Relaxed structures: amorphous Si51B42K7 oxide

A learned potential made each cell by melting and quenching, and DFT then relaxed it at 0 K.

A cell of the glass, with its volume free (B15K3O62Si19), relaxed in r2SCAN+rVV10:
99
Lattice="11.1363 0 0 0 11.1363 0 0 0 11.1363" pbc="T T T"
Si 9.48 7.226 0.055
Si 7.246 5.273 0.337
O 6.814 9.802 0.591
O 8.331 4.126 0.685
O 1.526 5.282 0.696
Si 2.357 6.673 0.987
O 10.687 2.984 1.226
O 3.869 6.204 1.321
O 9.766 7.562 1.61
O 6.421 5.543 1.712
Si 9.265 3.445 1.813
Si 7.366 9.818 2.11
O 1.733 7.535 2.168
B 9.935 8.742 2.298
O 8.962 9.706 2.32
Si 4.994 5.754 2.381
O 8.465 2.189 2.465
O 6.853 0.09 2.743
O 6.699 8.538 2.872
O 9.54 4.55 2.983
O 11.093 8.931 2.977
K 1.452 3.822 3.125
O 4.476 4.404 3.116
O 5.983 2.559 3.188
B 0.912 7.947 3.187
B 5.428 8.209 3.197
O 4.438 9.173 3.19
Si 7.253 1.551 3.293
B 4.755 3.089 3.364
O 5.113 6.907 3.52
O 3.67 2.361 3.798
O 1.077 7.397 4.399
B 4.084 9.761 4.358
O 3.457 10.965 4.352
Si 9.604 4.94 4.543
O 7.664 1.381 4.844
O 10.063 6.433 4.762
Si 3.545 1.292 5.007
O 10.664 3.819 5.189
O 8.157 4.658 5.299
B 11.134 7.217 5.377
O 4.439 9.139 5.535
O 2.533 4.828 5.705
O 9.292 10.717 5.783
O 2.265 1.596 5.912
O 10.612 8.406 5.941
Si 7.867 0.267 6.002
O 4.838 1.552 5.965
O 6.744 10.221 5.986
B 1.632 5.593 6.076
K 5.038 5.575 6.126
B 10.401 3.18 6.382
O 0.682 10.737 6.429
B 8.148 4.002 6.501
O 0.663 6.35 6.455
Si 10.449 9.853 6.526
Si 5.402 9.689 6.713
Si 1.136 1.057 6.938
O 11.099 2.144 6.868
O 9.297 3.559 7.103
O 6.988 3.683 7.14
B 4.967 1.111 7.263
O 7.684 1.081 7.382
O 4.717 10.93 7.539
O 5.624 8.494 7.761
Si 6.993 2.364 8.128
O 10.017 9.853 8.1
O 5.404 1.962 8.234
O 3.247 7.611 8.354
O 1.69 1.014 8.458
O 4.668 5.058 8.556
O 0.677 8.096 8.769
Si 4.668 8.081 9.032
O 1.529 5.644 9.229
Si 1.942 7.224 9.222
K 3.206 3.24 9.444
Si 10.818 9.229 9.352
O 7.773 2.521 9.504
B 5.386 5.557 9.517
O 5.383 6.933 9.883
Si 1.573 0.478 10.024
O 4.393 9.364 9.957
O 0.208 3.602 10.123
O 0.619 10.316 10.089
B 8.521 1.614 10.249
O 6.226 4.774 10.338
B 4.329 10.677 10.289
O 3.137 0.203 10.407
O 9.729 8.588 10.357
O 5.49 0.246 10.539
O 9.825 1.742 10.488
Si 0.588 5.092 10.468
O 10.487 6.093 10.662
O 7.878 0.499 10.765
O 2.314 7.562 10.78
O 1.046 1.609 11.021
B 10.979 2.461 10.987
O 7.994 6.641 11.033
B 6.723 10.956 10.966

A cell of the glass, with its volume free (B16K2O63Si19), relaxed in r2SCAN+rVV10:
100
Lattice="11.0006 0 0 0 11.0006 0 0 0 11.0006" pbc="T T T"
O 4.873 6.845 0.256
O 4.134 2.177 0.506
B 10.145 7.423 0.641
O 10.605 6.129 0.692
O 9.538 10.38 0.79
K 2.209 10.828 0.835
B 0.765 3.088 1.114
O 2.465 8.041 1.156
O 6.651 5.841 1.39
B 10.165 5.133 1.512
B 5.383 6.249 1.468
O 9.153 7.877 1.47
O 10.78 3.928 1.583
O 1.289 2.157 1.898
Si 8.856 9.422 1.914
O 7.267 9.619 1.937
Si 4.298 2.261 2.141
O 7.278 3.491 2.32
O 9.089 5.32 2.352
O 5.766 1.679 2.486
O 4.492 6.104 2.458
O 0.567 8.823 2.466
Si 7.516 5.073 2.556
B 1.89 8.266 2.583
O 4.186 3.782 2.663
B 6.969 2.24 2.762
O 4.868 9.704 2.77
O 3.253 1.317 2.892
B 3.937 5.026 3.131
O 1.919 6.997 3.256
O 2.623 9.311 3.258
Si 6.384 9.383 3.282
O 0.591 0.368 3.381
O 9.445 9.861 3.356
Si 1.7 1.584 3.533
O 7.873 1.562 3.53
Si 0.065 9.863 3.624
B 3.873 9.514 3.69
O 6.506 7.87 3.775
O 7.055 5.488 4.024
O 1.227 3.079 4.196
O 3.178 5.291 4.223
B 2.595 6.574 4.336
O 6.852 10.501 4.375
B 7.61 0.597 4.506
K 9.59 3.641 4.584
O 4.207 9.454 5.028
O 2.274 1.006 5.066
Si 6.786 6.756 5.107
O 0.248 9.328 5.14
B 1.696 3.648 5.352
O 2.791 7.278 5.498
O 8.162 7.568 5.569
O 8.161 0.919 5.717
B 2.944 1.754 5.949
O 0.902 4.653 5.916
O 5.388 7.246 5.885
Si 4.077 8.151 5.984
O 2.731 3.122 6.069
O 6.944 5.525 6.415
B 10.889 9.425 6.437
O 3.842 1.194 6.812
Si 8.538 8.162 7.002
Si 7.841 1.572 7.14
O 8.724 2.922 7.14
O 10.145 8.447 7.063
B 0.467 4.705 7.214
O 0.261 10.542 7.166
O 7.836 9.628 7.262
O 6.283 1.893 7.396
O 10.134 5.042 7.405
O 3.881 8.658 7.517
Si 4.888 1.358 8.002
Si 7.018 5.878 7.964
Si 9.141 4.04 8.238
O 7.929 7.209 8.175
O 1.205 4.278 8.296
O 8.35 0.657 8.379
B 8.293 10.295 8.358
Si 0.95 0.132 8.484
O 0.95 1.743 8.502
O 5.039 10.855 8.635
O 5.564 6.011 8.737
Si 3.833 9.766 8.674
O 2.449 10.589 8.66
O 7.811 4.722 8.817
O 4.392 2.395 9.149
Si 0.621 3.125 9.299
O 10.008 3.339 9.413
O 8.788 9.589 9.408
O 3.076 6.553 9.803
O 0.201 10.675 9.844
Si 4.509 5.77 9.885
O 3.857 9.053 10.148
B 4.32 2.935 10.389
Si 10.035 9.724 10.405
O 4.429 4.314 10.528
O 10.653 8.237 10.656
O 1.225 3.155 10.783
Si 3.367 7.733 10.931

A cell of the glass, with its volume free (B15K3O62Si19), relaxed in r2SCAN+rVV10:
99
Lattice="11.2424 0 0 0 11.2424 0 0 0 11.2424" pbc="T T T"
B 8.641 8.161 0.048
Si 2.413 3.593 0.137
Si 6.981 3.446 0.196
Si 9.195 5.498 0.304
O 8.309 6.853 0.27
O 9.904 8.624 0.279
B 10.366 9.922 0.324
O 0.828 3.859 0.539
O 3.049 2.208 0.647
O 8.282 4.239 0.789
O 2.844 5.033 0.772
Si 1.14 5.503 0.942
O 4.431 0.373 1.144
O 9.839 10.867 1.16
O 10.484 5.621 1.269
O 6.372 10.246 1.293
O 5.929 3.359 1.417
B 3.61 1.329 1.589
B 5.341 10.85 2.108
B 8.97 10.704 2.242
K 10.322 2.589 2.302
K 4.042 7.013 2.333
O 1.107 6.146 2.434
O 8.381 0.629 2.647
B 10.909 6.103 2.724
O 4.598 9.84 2.808
O 3.237 1.417 2.901
O 8.869 9.541 2.921
O 5.96 0.592 2.998
Si 6.129 3.549 3.032
O 10.261 7.292 3.048
B 7.173 1.149 3.053
O 6.685 5.031 3.367
O 7.263 2.474 3.49
O 10.619 4.95 3.577
O 2.433 9.54 3.614
O 4.668 3.458 3.696
Si 10.052 8.73 3.716
O 0.097 9.665 3.672
B 3.715 9.887 3.84
Si 3.68 2.287 4.189
B 7.3 5.449 4.515
O 7.988 6.613 4.476
B 1.272 9.472 4.48
O 2.268 2.832 4.728
O 3.264 6.561 4.835
B 10.739 4.94 4.929
B 2.275 7.284 4.978
O 1.257 8.064 5.11
O 4.15 10.144 5.14
O 9.535 8.511 5.272
O 4.469 1.488 5.359
O 11.238 3.824 5.549
Si 9.07 7.026 5.645
O 1.247 10.403 5.581
O 7.26 4.699 5.677
O 10.31 5.971 5.712
Si 1.285 2.984 5.991
Si 4.266 0.107 6.172
O 0.733 1.56 6.537
Si 1.398 0.104 6.813
O 2.979 0.345 7.138
O 2.179 3.704 7.142
O 8.291 6.734 7.052
Si 7.703 5.211 7.168
O 5.405 11.017 7.264
O 8.81 4.189 7.76
O 7.572 9.917 8.011
O 6.385 5.25 8.079
Si 6.003 9.984 8.331
O 0.898 10.793 8.261
O 5.288 8.508 8.397
O 0.097 3.789 8.633
Si 1.641 4.251 8.552
O 1.757 5.86 8.579
O 9.763 9.772 8.636
B 8.598 10.452 8.729
Si 9.792 3.916 9.012
O 0.579 8.235 8.968
Si 0.042 9.744 9.126
B 5.909 5.211 9.343
O 8.442 0.342 9.49
Si 1.596 7.133 9.562
O 9.364 2.504 9.669
O 2.51 3.536 9.743
O 4.972 6.122 9.724
Si 4.625 7.694 9.66
O 3.028 7.892 9.657
K 3.245 0.417 9.858
O 5.794 10.551 9.861
B 8.402 1.592 10.008
O 9.656 5.167 10.036
O 6.333 4.244 10.206
O 7.722 9.011 10.747
O 0.115 10.282 10.68
O 7.422 1.962 10.915
O 1.067 6.614 10.984
O 5.171 8.343 11.058
Si 6.244 9.581 11.117

A cell of the glass, with its volume free (B16K2O63Si19), relaxed in r2SCAN+rVV10:
100
Lattice="11.4134 0 0 0 11.4134 0 0 0 11.4134" pbc="T T T"
O 10.878 6.971 0.194
O 7.961 0.75 0.267
O 10.405 10.163 0.334
B 3.416 11.234 0.284
Si 0.268 5.569 0.468
B 7.062 1.762 0.566
O 2.126 0.06 0.829
B 8.142 8.824 1.206
K 0.083 1.852 1.253
O 4.035 10.64 1.394
Si 6.704 6.532 1.485
B 10.11 10.049 1.638
O 7.107 8.075 1.69
O 6.785 2.114 1.854
B 2.728 10.725 1.89
O 0.496 5.255 1.983
O 8.97 9.462 2.127
O 7.896 5.636 2.195
O 5.317 6.251 2.224
O 2.785 5.829 2.527
O 11.007 10.581 2.565
B 1.583 5.151 2.947
O 2.181 10.165 2.96
O 1.835 3.691 3.105
Si 4.167 5.979 3.307
Si 7.096 1.824 3.411
Si 0.667 9.881 3.528
O 0.47 8.294 3.642
O 8.703 1.81 3.685
O 6.498 0.374 3.815
Si 8.31 5.595 3.765
O 9.242 4.324 4.118
O 11.141 2.54 4.239
O 4.512 4.641 4.194
O 1.12 5.725 4.231
O 9.075 6.936 4.211
O 1.969 1.369 4.374
Si 1.329 2.869 4.354
O 6.447 2.912 4.412
O 4.204 7.191 4.411
Si 9.6 2.823 4.582
O 6.964 5.491 4.653
Si 0.822 7.175 4.799
O 6.992 9.239 4.788
Si 5.882 4.332 4.974
O 0.592 10.604 4.993
Si 6.714 10.852 5.092
B 9.708 7.523 5.252
B 8.205 9.477 5.414
Si 1.711 0.249 5.507
O 10.912 7.139 5.745
O 2.015 7.811 5.71
O 3.102 10.93 5.726
O 8.251 10.852 5.739
O 1.729 3.502 5.78
O 9.193 8.667 5.826
Si 3.611 7.532 5.863
O 9.329 2.582 6.191
O 5.623 11.116 6.233
O 4.35 8.818 6.511
O 5.692 4.331 6.588
Si 4.255 10.4 6.696
O 10.914 4.475 6.847
O 1.163 0.823 6.935
O 3.81 6.355 6.957
Si 1.043 4.064 7.111
Si 9.533 3.765 7.306
O 8.18 4.653 7.287
K 10.215 10.543 7.588
O 1.803 5.33 7.69
Si 6.666 4.414 7.875
B 1.584 1.559 8.031
B 2.949 6.039 7.962
O 1.178 2.841 8.201
O 3.962 10.83 8.216
O 6.452 2.991 8.607
O 9.77 3.435 8.895
O 2.335 0.995 9.031
O 6.408 5.538 9.032
B 3.368 0.118 9.203
O 7.624 1.142 9.347
O 10.154 6.106 9.285
O 3.11 6.437 9.253
O 1.013 7.459 9.549
B 6.837 2.214 9.642
O 10.185 8.818 9.733
O 8.987 10.806 9.944
Si 9.713 4.687 9.968
B 1.923 6.507 9.959
Si 10.857 7.41 10.022
B 8.198 0.385 10.345
B 7.021 5.524 10.274
O 8.187 4.799 10.465
O 3.897 11.359 10.464
B 9.474 9.664 10.717
O 6.455 2.457 10.952
O 1.646 5.646 10.984
O 10.731 4.368 11.206
O 6.491 6.173 11.331
O 8.37 8.918 11.295

A cell of the glass, with its volume free (B16K2O63Si19), relaxed in r2SCAN+rVV10:
100
Lattice="11.1947 0 0 0 11.1947 0 0 0 11.1947" pbc="T T T"
O 7.251 9.043 0.181
O 4.981 3.26 0.331
Si 10.021 7.152 0.252
O 5.895 6.733 0.51
O 8.49 6.69 0.531
O 5.339 10.735 0.756
B 4.042 3.747 1.188
Si 6.784 10.193 1.214
O 7.911 0.181 1.378
O 3.021 2.916 1.617
K 7.536 2.878 1.629
O 10.594 7.834 1.593
O 4.159 5.052 1.686
B 9.251 0.134 1.833
Si 5.374 6.087 1.903
O 9.76 10.039 1.867
O 9.896 1.27 2.121
B 10.721 9.108 2.057
B 1.803 3.234 2.194
O 1.61 4.569 2.448
O 0.926 2.243 2.504
O 6.553 5.208 2.633
O 0.683 9.403 2.75
O 6.655 9.52 2.672
O 10.121 3.558 2.772
B 10.696 2.241 2.928
O 1.663 7.189 2.897
O 5.118 7.346 2.938
B 1.7 8.526 3.072
B 9.992 4.671 3.517
Si 1.318 5.724 3.499
Si 6.278 8.3 3.627
O 2.771 9.179 3.641
O 10.935 5.609 3.848
O 7.535 7.3 3.888
O 8.74 4.916 4.009
Si 7.365 5.686 3.964
K 1.689 0.431 4.146
O 10.625 1.803 4.367
O 2.215 5.6 4.864
B 3.287 9.042 4.902
O 5.889 9.047 5.005
O 6.554 5.231 5.293
O 8.141 1.939 5.395
O 3.634 7.826 5.434
O 3.338 10.203 5.615
Si 9.758 2.095 5.685
Si 2.53 6.757 5.953
O 1.241 7.759 6.171
O 5.934 1.701 6.315
B 7.143 2.318 6.262
O 10.165 3.549 6.314
B 6.033 8.985 6.362
O 10.07 0.974 6.83
Si 7.167 4.958 6.775
O -0.001 5.925 6.823
O 8.632 5.635 6.936
B 0.257 7.252 6.989
O 6.738 7.982 6.962
O 7.378 3.401 7.067
Si 3.945 10.544 7.093
Si 10.035 4.88 7.226
O 5.442 9.929 7.154
O 3.942 0.938 7.261
B 5.029 1.786 7.382
O 3 6.167 7.368
O 6.177 5.592 7.861
O 10.869 8.018 7.925
O 2.994 9.862 8.18
Si 9.617 0.632 8.346
Si 6.275 7.148 8.279
O 5.172 2.571 8.452
O 9.769 10.25 8.587
O 8.07 1.064 8.668
O 10.171 4.57 8.809
O 4.798 7.569 8.754
Si 3.46 6.657 8.857
Si 10.718 9.077 9.13
O 10.566 1.446 9.397
O 1.501 4.642 9.544
O 7.305 7.309 9.488
O 2.403 7.677 9.541
Si 2.471 9.311 9.602
B 2.826 4.261 9.706
O 3.729 5.32 9.705
O 0.901 9.715 9.719
B 7.684 1.753 9.823
O 3.21 3.007 9.865
Si 4.792 2.309 10.096
Si 0 4.603 10.08
O 4.15 0.789 10.311
O 6.461 1.83 10.326
B 10.055 2.335 10.303
O 9.981 8.293 10.318
O 8.708 2.38 10.556
O 3.436 9.8 10.816
O 10.863 3.256 10.915
O 10.919 5.891 11.025
B 4.328 10.861 11.015
Si 7.209 7.457 11.086
